Relaxed surfaces of IrBi23O36 (P1)

Miller indices refer to the conventional cell with roughly a = 10.0 Å, b = 11.1 Å, c = 11.2 Å, alpha = 100.3°, beta = 117.2°, gamma = 63.6°. A slab's termination, or an adsorbate's site, needn't be the most stable one. Unless it was free, the lattice is the bulk crystal's, which may come from another functional.

A (21-2) slab (69 Bi, 3 Ir and 108 O atoms), relaxed in r2SCAN with the first 60 atoms held:
180
Lattice="10.8897 0 0 -0.5019 19.9335 0 0 0 26.7792" pbc="T T F"
O 3.814 2.874 11.719
Bi 5.987 4.402 11.725
O 7.223 9.595 11.74
O -0.166 16.181 11.769
Bi 1.739 17.701 11.842
Bi 9.286 11.153 11.851
Bi 5.361 0.834 11.978
Bi 8.813 7.648 12.025
O 7.352 2.808 12.061
O 4.343 9.56 12.146
Bi 1.273 14.142 12.145
O 0.992 2.876 12.164
O 7.887 16.116 12.187
Bi 0.383 0.729 12.348
O 3.039 12.754 12.323
Bi 7.397 13.916 12.329
O 6.494 19.358 12.338
O 10.472 6.224 12.39
Bi 3.825 7.291 12.428
O 10.257 9.371 12.441
O 2.709 15.922 12.53
O 7.364 5.898 12.624
O 3.414 19.117 12.63
O 0.094 12.279 12.735
Bi 9.712 3.712 13.123
O 2.461 5.496 13.097
O 5.919 12.107 13.116
O 9.408 18.757 13.107
Bi 2.278 10.496 13.246
Bi 5.832 16.985 13.259
Bi 2.569 3.337 13.514
Bi 5.931 9.97 13.48
Bi 9.479 16.566 13.536
O 9.858 1.612 13.689
O 2.354 8.268 13.655
O 5.948 14.833 13.655
O 5.141 1.308 14.024
O 8.464 7.989 14.115
O 5.717 4.279 14.171
O 8.957 14.113 14.213
O 0.896 14.348 14.248
O 1.871 0.909 14.382
Bi 0.941 6.372 14.374
O 5.235 7.464 14.425
O 9.104 11.095 14.409
Bi 4.508 13.085 14.427
O 1.644 17.694 14.356
Bi 7.941 19.681 14.36
O 0.501 4.191 14.565
O 3.868 10.891 14.607
Ir 10.364 12.678 14.626
O 7.401 17.477 14.603
Bi 6.987 6.107 14.709
Bi 3.032 19.405 14.73
Bi 10.102 9.281 14.946
Bi 6.649 2.577 15.014
O 8.546 4.219 14.982
Bi 2.592 15.865 14.965
O 4.506 17.366 15.027
O 0.925 11.136 15.061
O 1.64 13.008 7.339
O 9.049 6.31 7.417
Bi 3.536 13.975 7.405
Bi 7.422 0.76 7.527
Bi 0.067 7.241 7.478
Bi 3.014 10.541 7.538
O 5.088 19.547 7.493
Bi 6.488 17.26 7.585
Bi 10.351 3.822 7.693
O 6.039 6.005 7.748
O 9.509 12.647 7.762
O 1.979 19.358 7.777
O 1.06 2.512 8.049
Bi 5.576 3.858 8.047
O 4.526 12.235 7.982
O 4.446 9.133 8.093
Bi 9.029 10.497 8.15
O 7.959 15.836 8.098
Bi 1.494 17.185 8.15
O 7.974 19.003 8.051
O 0.985 5.494 8.181
O 1.373 9.067 8.179
O 4.854 15.798 8.163
O 9.082 2.123 8.322
Bi 7.487 13.605 8.621
Bi 0.468 0.446 8.656
Bi 4.012 6.929 8.672
O 0.144 15.362 8.741
O 4.16 2.046 8.761
O 7.613 8.709 8.769
Bi 0.292 13.226 8.938
Bi 7.681 6.543 8.99
Bi 3.636 19.842 8.981
O 4.198 4.715 9.308
O 7.542 11.4 9.252
O 0.038 18.044 9.314
O 6.992 3.894 9.637
O 2.572 11.045 9.584
O 3.24 14.131 9.583
O 10.64 7.452 9.651
O 6.111 17.695 9.656
O 7.191 0.943 9.77
O 9.854 4.189 9.79
Bi 5.97 9.592 9.827
Bi 9.396 16.234 9.842
Bi 2.563 2.974 9.867
O 10.243 10.574 9.893
O 2.741 17.201 9.878
O 5.457 7.439 10.126
O 8.923 14.058 10.136
O 1.917 0.851 10.165
Ir 8.443 2.529 10.151
Bi 4.65 15.909 10.234
Bi 1.196 9.221 10.259
O 6.076 14.073 10.442
Bi 0.673 5.632 10.528
O 2.565 7.293 10.502
Bi 4.173 12.348 10.452
Bi 7.733 19.055 10.517
O 9.824 1.018 10.625
Bi 0.7 1.394 16.157
Bi 7.865 14.605 16.18
O 9.2 19.669 16.244
O 2.318 6.358 16.301
Bi 4.215 8.018 16.283
O 5.804 13.043 16.281
Bi 3.72 4.493 16.442
Bi 7.517 11.208 16.435
O 9.134 12.857 16.482
Bi -0.209 17.776 16.51
O 2.931 12.945 16.62
O 6.359 19.578 16.629
O 10.363 6.253 16.688
Bi 2.4 10.808 16.821
O 2.556 2.465 16.859
O 5.632 3.209 16.859
Bi 9.868 4.121 16.894
O 9.098 9.735 16.903
O 1.566 16.465 16.917
Bi 5.746 17.416 16.977
O 5.959 9.225 17.131
O 1.185 19.542 17.075
O 5.091 6.201 17.182
O 9.402 15.914 17.157
O 8.251 2.312 17.482
O 0.865 8.919 17.489
O 4.245 15.641 17.575
Bi 4.675 0.616 17.711
Bi 0.499 13.63 17.77
Bi 8.137 7.121 17.861
O 8.235 4.972 18.027
Bi 8.332 0.119 18.076
Bi 0.966 6.709 18.146
O 0.873 11.578 18.088
Bi 4.386 13.401 18.071
O 4.143 18.402 18.053
O 3.352 4.471 18.489
O 4.045 11.13 18.475
O 7.433 14.563 18.518
O 0.408 1.56 18.641
Ir 1.881 3.036 18.629
Bi 6.812 3.237 18.644
O 0.572 4.448 18.621
O 7.499 11.431 18.572
O 7.364 17.771 18.648
O 10.37 18 18.596
Bi 10.318 9.826 18.667
Bi 2.687 16.406 18.702
O 3.938 8.143 18.872
O 6.288 1.102 18.991
O 2.212 14.337 18.978
O 3.142 1.282 19.136
O 9.778 7.678 19.057
Bi 5.444 9.727 19.108
Bi 8.853 16.453 19.141
Bi 0.994 19.838 19.233
Bi 4.824 6.309 19.349
O 6.707 7.244 19.446
O 10.048 13.471 19.455
Bi 8.075 13.057 19.784

A (21-2) slab (69 Bi, 3 Ir and 108 O atoms), relaxed in r2SCAN with the first 73 atoms held:
180
Lattice="10.8897 0 0 -0.5019 19.9335 0 0 0 28.2471" pbc="T T F"
O 3.814 2.874 11.697
Bi 5.987 4.402 11.704
O 7.223 9.595 11.719
O -0.166 16.181 11.748
Bi 9.286 11.153 11.829
Bi 1.739 17.701 11.821
Bi 5.361 0.834 11.957
O 7.352 2.808 12.04
Bi 8.813 7.648 12.004
O 0.992 2.876 12.143
O 4.343 9.56 12.125
Bi 1.273 14.142 12.124
O 7.887 16.116 12.166
Bi 0.383 0.729 12.327
O 3.039 12.754 12.301
Bi 7.397 13.916 12.308
O 6.494 19.358 12.317
O 10.472 6.224 12.369
Bi 3.825 7.291 12.407
O 10.257 9.371 12.42
O 2.709 15.922 12.509
O 7.364 5.898 12.603
O 3.414 19.117 12.608
O 0.094 12.279 12.714
Bi 9.712 3.712 13.102
O 2.461 5.496 13.076
O 5.919 12.107 13.095
O 9.408 18.757 13.086
Bi 2.278 10.496 13.225
Bi 5.832 16.985 13.237
Bi 2.569 3.337 13.493
Bi 5.931 9.97 13.459
Bi 9.479 16.566 13.515
O 2.354 8.268 13.634
O 5.948 14.833 13.634
O 9.858 1.612 13.668
O 5.141 1.308 14.002
O 5.717 4.279 14.149
O 8.464 7.989 14.094
O 8.957 14.113 14.191
O 0.896 14.348 14.227
O 1.644 17.694 14.335
Bi 7.941 19.681 14.339
O 1.871 0.909 14.36
Bi 0.941 6.372 14.353
O 5.235 7.464 14.404
O 9.104 11.095 14.387
Bi 4.508 13.085 14.406
O 0.501 4.191 14.543
O 3.868 10.891 14.586
Ir 10.364 12.678 14.605
O 7.401 17.477 14.581
Bi 6.987 6.107 14.688
Bi 3.032 19.405 14.709
Bi 10.102 9.281 14.924
Bi 2.592 15.865 14.944
Bi 6.649 2.577 14.993
O 8.546 4.219 14.96
O 0.925 11.136 15.039
O 4.506 17.366 15.005
O 2.312 6.32 16.237
O 5.79 12.946 16.186
Bi 7.964 14.474 16.192
O 9.2 19.668 16.207
Bi 0.875 1.292 16.318
Bi 4.218 7.84 16.309
Bi 7.338 10.907 16.446
O 9.329 12.881 16.528
Bi -0.1 17.72 16.493
Bi 3.752 4.281 16.613
O 2.968 12.948 16.632
O 6.32 19.632 16.613
O 10.366 6.255 16.654
O 9.017 6.31 7.4
O 5.103 19.591 7.427
Bi 7.455 0.774 7.465
Bi -0.008 7.261 7.451
Bi 2.914 10.514 7.55
Bi 10.343 3.859 7.64
O 9.555 12.6 7.569
Bi 6.378 17.292 7.575
O 6.002 6.019 7.709
O 2.051 19.3 7.721
O 1.023 2.54 8.037
Bi 5.524 3.818 8.013
O 4.43 9.249 7.964
Bi 1.576 17.2 8.038
O 8.043 19.073 8.012
O 0.961 5.557 8.132
O 1.415 9.159 8.109
Bi 8.972 10.482 8.068
O 4.786 15.942 8.075
O 7.88 15.862 8.208
O 9.09 2.178 8.276
Bi 7.404 13.719 8.548
Bi 4.016 6.9 8.622
O 0.064 15.363 8.596
Bi 0.365 0.518 8.67
O 4.159 2.077 8.744
O 7.616 8.693 8.782
Bi 3.663 19.841 8.943
Bi 7.624 6.521 8.98
O 7.418 11.4 9.036
Bi 0.002 13.3 8.999
O 4.144 4.76 9.236
O 0.024 18.001 9.189
O 2.64 11.188 9.506
O 6.959 3.896 9.584
O 10.664 7.543 9.614
O 6.069 17.886 9.612
O 7.205 0.994 9.723
O 9.849 4.259 9.742
Bi 5.982 9.601 9.843
O 10.2 10.64 9.817
O 3.243 14.126 9.783
Bi 9.482 16.387 9.791
O 2.702 17.189 9.841
Bi 2.542 2.952 9.887
O 9.073 13.893 9.983
O 1.933 0.848 10.102
Ir 8.441 2.561 10.107
O 5.443 7.44 10.067
Bi 4.52 15.849 10.118
Bi 1.156 9.203 10.255
O 6.195 14.063 10.335
O 9.892 1.103 10.536
Bi 0.657 5.618 10.523
O 2.529 7.364 10.462
Bi 4.149 12.444 10.54
Bi 7.665 19.063 10.474
O 5.535 2.978 16.774
Bi 9.867 4.04 16.795
Bi 2.473 10.81 16.812
O 2.593 2.434 16.917
O 9.092 9.64 16.874
O 1.63 16.409 16.902
Bi 5.823 17.451 16.946
O 9.456 15.879 17.133
O 1.331 19.416 17.093
O 5.171 6.131 17.232
O 6.004 9.233 17.182
O 8.209 2.331 17.305
O 0.893 8.876 17.487
O 4.325 15.581 17.516
Bi 4.813 0.663 17.762
Bi 0.506 13.59 17.804
Bi 8.174 7.052 17.89
Bi 8.417 0.186 18.035
O 0.896 11.528 18.048
O 8.414 4.95 18.119
Bi 0.976 6.725 18.058
Bi 4.392 13.426 18.098
O 4.21 18.333 18.057
O 4.015 11.055 18.502
O 7.46 11.338 18.524
O 7.488 14.491 18.524
Bi 10.326 9.812 18.637
O 7.447 17.781 18.584
O -0.411 17.929 18.586
O 0.536 1.317 18.715
O 0.44 4.325 18.685
O 3.369 4.388 18.659
Bi 2.811 16.409 18.672
Ir 1.918 2.831 18.88
O 3.975 8.04 18.868
Bi 7.165 3.155 18.972
O 2.371 14.297 18.979
O 6.425 1.051 19.062
O 9.832 7.653 19.061
Bi 8.902 16.454 19.109
O 3.193 1.217 19.244
Bi 5.39 9.661 19.18
Bi 1.155 19.646 19.345
Bi 4.884 6.196 19.401
O 6.762 7.186 19.484
O 10.083 13.33 19.489
Bi 8.087 12.964 19.755
O 8.905 2.669 20.063
Bi 10.413 4.021 20.615
O 1.259 2.96 20.778

A (110) slab (46 Bi, 2 Ir and 72 O atoms), relaxed in r2SCAN with the first 49 atoms held:
120
Lattice="11.0473 0 0 -2.6889 10.8755 0 0 0 29.9422" pbc="T T F"
Bi 7.598 1.222 11.456
Bi 1.357 0.961 12.538
O 2.728 3.017 12.464
O 9.214 6.664 12.545
O 5.088 4.535 12.625
Bi 7.88 4.626 12.578
Bi 3.263 8.32 12.618
O 4.696 10.236 12.593
O 9.683 0.864 12.742
O 0.56 8.164 12.733
O 2.786 6.128 13.09
O 7.411 2.471 13.163
Bi 0.097 6.026 13.213
O -1.701 9.724 13.161
O 3.297 0.379 13.317
Bi 4.601 2.336 13.273
O 9.771 3.987 13.35
O 5.169 7.601 13.337
Bi 6.635 9.583 13.308
Bi 4.921 5.712 14.372
Bi 9.506 2.082 14.486
O 7.095 5.42 14.536
Bi 0.373 9.389 14.461
O 0.626 1.759 14.602
O 2.566 8.987 14.593
O 3.796 3.377 15.34
O -0.692 7.108 15.355
O 6.009 10.671 15.416
Bi 1.647 3.796 15.471
Bi 8.177 7.55 15.527
Bi 6.487 0.229 15.622
O 6.53 2.247 16.555
Bi 7.826 4.204 16.63
O 1.956 5.812 16.597
Bi 1.198 0.429 16.67
Bi 3.296 7.667 16.679
O 4.344 0.545 16.797
O -0.451 4.291 16.768
O 5.993 7.98 16.803
O 8.426 9.329 16.835
Ir 6.52 9.895 17.245
O 1.687 2.618 17.257
Bi 4.612 2.758 17.325
Bi 0.021 6.399 17.34
O 8.297 6.35 17.263
O 5.919 4.847 17.373
O 1.496 8.465 17.441
O 4.35 10.152 17.44
O 10.313 0.941 17.451
O 3.829 3.704 7.286
O 5.679 10.815 7.273
Bi 6.342 0.346 7.363
Bi 1.798 4.204 7.454
O -0.23 7.186 7.481
Bi 8.776 7.628 7.53
O 8.623 9.678 8.239
O 6.6 2.264 8.282
Bi 1.545 0.72 8.43
Bi 8.105 3.98 8.44
Bi 3.155 7.788 8.57
O 6.45 7.98 8.602
O 4.198 0.907 8.664
O -0.461 4.548 8.778
O 2.08 5.804 8.79
Bi 6.667 10.183 9.043
O 10.667 1.363 9.101
O 1.852 2.93 9.147
Bi 4.699 3.043 9.082
O 6.385 4.936 9.11
O 3.563 10.012 9.124
Ir 0.194 6.414 9.266
O 9.126 6.808 9.458
O 1.346 8.22 9.552
O 2.11 0.057 10.334
Bi 6.333 6.849 10.332
O 4.162 7.145 10.324
Bi -0.158 3.174 10.378
O 8.622 3.339 10.356
Bi 1.652 10.504 10.382
O 0.733 5.422 11.134
O 5.399 1.527 11.299
Bi -1.507 8.415 11.301
O 7.343 8.845 11.278
Bi 2.98 4.932 11.354
Bi -0.393 2.996 18.495
Bi 6.161 6.734 18.527
O 8.539 3.428 18.562
O 3.994 6.929 18.604
Bi 1.556 10.316 18.597
O -0.548 10.602 18.591
O 7.033 9.05 19.185
Bi 7.539 1.175 19.465
O 5.23 1.611 19.527
O 0.653 5.107 19.547
Bi -1.628 8.555 19.454
Bi 2.949 4.815 19.662
O 9.173 6.569 20.561
O 0.347 8.181 20.707
O 4.58 10.242 20.682
O 9.517 0.933 20.754
Bi 1.291 1.147 20.826
O 2.769 2.936 20.809
Bi 7.698 4.69 20.752
Bi 3.175 8.304 20.786
O 4.951 4.491 20.882
O -1.968 9.763 21.139
O 7.272 2.495 21.212
Bi 6.562 9.611 21.205
O 2.678 6.119 21.281
Bi 4.736 2.282 21.448
Bi -0.021 5.924 21.363
O 9.636 3.994 21.529
O 5.106 7.587 21.502
O 3.174 0.334 21.573
Bi 9.397 2.149 22.517
Bi 0.293 9.342 22.505
O 0.41 1.735 22.638
O 6.968 5.368 22.636
Bi 4.935 5.797 22.591
O 2.332 8.949 22.622

A (012) slab (69 Bi, 3 Ir and 108 O atoms), relaxed in r2SCAN with the first 60 atoms held:
180
Lattice="10.0242 0 0 4.9877 21.9062 0 0 0 26.9047" pbc="T T F"
O 3.328 2.76 11.737
Bi 3.77 5.277 11.712
O 11.739 9.97 11.667
O 10.005 17.407 11.742
Bi 12.005 12.678 11.825
Bi 10.485 19.99 11.848
Bi 4.099 9.739 11.929
Bi 5.873 2.347 11.964
Bi 12.465 16.993 11.987
O 9.547 8.154 12.138
O 7.931 15.413 12.125
O 5.704 4.608 12.303
O 6.394 9.664 12.326
O 4.674 16.921 12.282
O 1.081 0.888 12.353
O 8.034 2.362 12.366
Bi 10.535 6.165 12.395
O 4.028 11.916 12.422
Ir 8.72 13.557 12.393
O 12.396 19.238 12.387
Bi 7.154 20.777 12.399
O 4.123 7.349 12.559
O 12.533 14.64 12.613
O 5.859 0.071 12.7
O 9.048 11.438 12.992
O 7.318 18.403 13.038
O 10.656 3.76 13.204
Bi 7.338 7.594 13.204
Bi 5.722 14.767 13.257
Bi 10.476 9.582 13.447
Bi 9.038 0.172 13.486
Bi 2.216 2.255 13.503
Bi 8.817 16.794 13.496
O 5.45 20.397 13.618
O 8.818 5.852 13.657
O 7.293 13.298 13.814
O 5.306 2.437 14.046
O 3.612 9.703 14.043
O 9.721 14.502 14.059
O 11.976 17.025 14.07
O 3.683 5.13 14.227
Bi 7.328 11.052 14.216
O 11.413 7.525 14.345
O 12.093 12.429 14.327
Bi 5.595 18.151 14.291
O 10.42 19.791 14.314
O 3.064 0.056 14.364
Bi 8.912 3.686 14.391
O 8.348 8.985 14.479
O 6.645 16.14 14.573
Bi 3.657 7.433 14.657
Bi 11.942 14.637 14.67
Bi 5.296 0.088 14.793
Bi 5.591 4.442 14.82
O 6.076 7.164 14.945
Bi 3.988 11.703 14.884
Bi 12.346 19.07 14.889
O 4.404 14.339 15.004
O 9.912 1.176 15.142
O 12.668 21.624 15.238
O 6.873 1.428 7.433
O 13.498 16.103 7.406
Bi 9.316 0.748 7.53
O 5.327 8.68 7.513
Bi 4.207 18.148 7.471
Bi 7.288 3.575 7.586
Bi 7.848 7.949 7.568
Bi 5.861 10.791 7.573
Bi 6.216 15.225 7.621
O 9.701 21.138 7.726
O 3.089 6.351 7.822
O 9.978 7.826 7.917
O 9.254 2.962 8.003
O 2.247 3.756 8.032
O 7.806 10.27 8.034
O 11.265 13.87 7.99
O 6.118 17.55 8.015
Bi 12.342 11.926 8.136
Bi 10.69 19.255 8.141
O 1.354 0.638 8.162
O 7.748 5.798 8.235
O 14.154 20.418 8.177
Ir 3.864 4.521 8.346
O 5.951 13.082 8.268
O 8.2 15.166 8.268
Bi 10.908 5.989 8.544
Bi 7.403 20.598 8.637
O 2.579 9.548 8.738
O 4.304 2.529 8.859
O 10.861 16.863 8.893
Bi 5.604 0.731 8.961
Bi 4.02 7.909 8.994
Bi 9.153 13.193 8.975
Bi 12.388 15.365 8.999
O 10.703 11.466 9.267
O 8.986 18.87 9.252
O 8.739 0.766 9.627
Bi 2.35 2.011 9.646
O 5.464 15.378 9.633
O 13.94 18.106 9.64
O 4.852 5.498 9.676
O 7.381 8.067 9.655
O 5.661 10.803 9.74
O 7.235 3.507 9.767
Bi 10.786 9.189 9.813
O 3.228 12.775 9.831
O 11.571 20.203 9.823
Bi 9.023 16.647 9.929
O 3.328 0.058 9.994
O 1.713 7.131 10.138
Bi 7.284 5.802 10.29
Bi 5.491 13.082 10.337
Bi 13.874 20.451 10.256
Bi 5.816 17.387 10.449
O 6.154 20.072 10.444
Bi 9.171 2.765 10.497
Bi 7.608 10.136 10.525
O 9.425 5.354 10.633
O 9.97 14.15 10.71
O 7.739 12.68 10.795
Bi 8.57 14.208 16.141
O 6.674 18.921 16.094
O 9.956 4.436 16.193
O 8.26 11.699 16.201
Bi 6.704 21.604 16.248
Bi 10.316 6.983 16.283
Bi 10.614 11.243 16.42
Bi 8.928 18.639 16.384
O 7.91 2.451 16.483
Bi 2.216 3.927 16.461
O 4.504 17.104 16.523
O 6.118 9.782 16.604
Ir 8.645 0.587 16.775
O 4.527 4.181 16.818
Bi 7.127 7.844 16.837
O 2.834 11.451 16.854
O 10.555 13.528 16.915
Bi 5.43 15.1 16.871
O 11.304 18.922 16.859
O 8.96 16.277 16.961
O 8.868 20.842 17.021
O 2.308 1.642 17.073
O 2.193 6.208 17.065
O 10.758 8.984 17.118
O 13.934 20.379 17.304
O 7.149 5.351 17.363
O 5.398 12.688 17.414
Bi 12.276 16.41 17.691
Bi 5.583 1.652 17.78
Bi 3.858 8.931 17.794
Bi 8.645 3.704 18.042
O 5.372 7.389 17.971
Bi 6.976 11.11 18.015
O 3.622 14.754 17.951
Bi 5.378 18.403 17.988
O 7.165 0.235 18.098
O 9.613 1.626 18.298
O 1.817 3.894 18.509
Bi 5.463 5.091 18.509
O 8.072 9.149 18.544
O 10.285 11.265 18.491
O 8.538 18.531 18.452
Bi 12.277 19.92 18.503
Bi 3.729 12.362 18.561
O 8.385 14.056 18.573
O 6.332 16.486 18.571
O 10.038 6.815 18.688
O 6.707 21.34 18.701
O 13.274 17.909 18.84
O 6.506 3.165 18.933
O 4.714 10.458 18.987
Bi 8.402 16.393 19.036
Bi 1.551 1.649 19.078
Bi 10.329 13.565 19.102
Bi 10.065 9.096 19.154
O 10.952 15.639 19.165
Bi 8.663 20.795 19.165
O 4.292 0.957 19.281
Bi 1.896 6.136 19.254
O 2.665 8.14 19.336

A (10-1) slab (46 Bi, 2 Ir and 72 O atoms), relaxed in r2SCAN with the first 58 atoms held:
120
Lattice="10.8897 0 0 -2.4785 10.8347 0 0 0 30.9711" pbc="T T F"
Bi 1.532 4.501 11.579
O 8.964 7.624 11.697
Bi 1.509 10.007 12.049
O 5.403 1.148 12.211
Bi 7.49 9.604 12.271
O 0.686 0.733 12.389
O 8.306 0.221 12.55
Bi 5.257 3.293 12.566
Bi 9.004 2.791 12.766
O 6.017 5.884 12.939
O 2.909 5.49 13.017
Bi 4.358 7.331 13.197
O 8.896 4.929 13.281
Bi -0.63 6.839 13.416
O 2.768 9.221 13.744
Bi 2.194 1.477 13.817
O 1.262 3.375 13.754
O 6.936 3.132 14.076
O -0.112 9.021 14.099
O 5.802 8.727 14.289
O 4.091 2.985 14.467
Bi 4.831 10.593 14.49
Bi 7.376 5.196 14.806
O 8.789 7.22 14.937
Bi 2.532 4.817 15.001
O 4.009 6.775 15.24
O 0.78 6.17 15.305
Bi 1.476 8.841 15.483
Bi 8.713 9.417 15.488
O 1.062 1.021 15.583
O 9.008 0.417 15.762
O 3.943 0.103 16.037
Bi 10.186 2.357 15.997
Bi 5.421 2.076 16.07
O 8.747 4.369 16.499
Bi 5.647 7.608 16.532
O 4.649 9.481 16.794
O 5.911 4.137 16.853
O -0.588 9.213 16.891
O 0.732 3.818 17.084
Bi -0.237 5.722 17.195
O 7.36 9.248 17.405
Bi 2.531 0.449 17.635
Ir 5.909 10.831 17.648
O 3.971 2.36 17.657
O 6.98 1.474 17.866
O 9.809 1.673 17.996
Bi 3.856 4.484 18.188
Bi 7.503 3.987 18.266
O 4.517 7.025 18.333
O 1.438 6.684 18.498
Bi 2.883 8.456 18.59
O 7.432 6.159 18.784
Bi 8.794 8.207 18.883
O 1.335 10.421 19.198
Bi 0.616 2.757 19.277
O -0.333 4.674 19.48
O 4.874 10.219 19.483
Bi 6.543 2.398 7.33
O 7.369 4.325 7.345
O 4.757 3.672 7.645
Bi 5.742 5.668 7.738
Bi 1.093 5.196 7.992
O -0.102 3.445 8.14
O 4.545 8.241 8.429
Bi 3.901 0.165 8.62
O 1.493 7.681 8.569
O 8.097 1.952 8.706
O 2.79 1.935 8.815
O 7.326 6.963 8.786
Bi 6.51 8.912 8.886
O 5.326 1.804 9.297
Bi 9.085 3.855 9.271
Ir 3.971 3.383 9.454
O 2.564 4.87 9.504
O -0.199 5.772 9.552
O 5.348 5.138 9.77
Bi -0.463 7.91 9.837
Bi 3.113 7.678 9.866
O -0.006 10.393 10.055
Bi 0.845 1.189 10.272
O 2.773 9.86 10.264
O 7.762 10.314 10.304
Bi 6.958 0.902 10.661
O -0.632 3.06 10.995
Bi 7.133 6.159 11.012
O 6.191 8.203 10.971
O 2.894 2.921 11.283
O 7.431 2.923 11.351
O 0.985 7.937 11.395
O -1.525 10.225 19.55
O 5.425 4.394 19.614
Bi 6.004 0.962 19.822
O 2.501 4.13 19.903
Bi 5.838 6.482 20.304
Bi 0.994 6.011 20.608
O -0.636 7.619 20.696
O 3 8.051 20.68
O 7.562 8.308 20.657
Bi 7.051 10.402 21.008
Bi -0.049 10.169 21.053
O 2.21 1.435 21.319
O 7.47 1.818 21.277
O -0.433 2.542 21.392
Bi 8.786 3.975 21.422
Bi 3.794 3.314 21.626
O 7.305 5.927 22.04
O 5.514 0.02 22.142
O 4.697 5.248 22.251
O -0.836 5.487 22.29
O -2.081 10.445 22.321
Bi 8.94 7.317 22.375
O 5.681 9.496 22.433
Bi 3.697 8.906 22.475
O 2.146 3.659 22.834
Bi 0.898 1.919 22.915
Bi 6.925 1.459 23.258
O 7.934 3.543 23.36
O 5.347 2.833 23.523
Bi 6.158 4.837 23.698
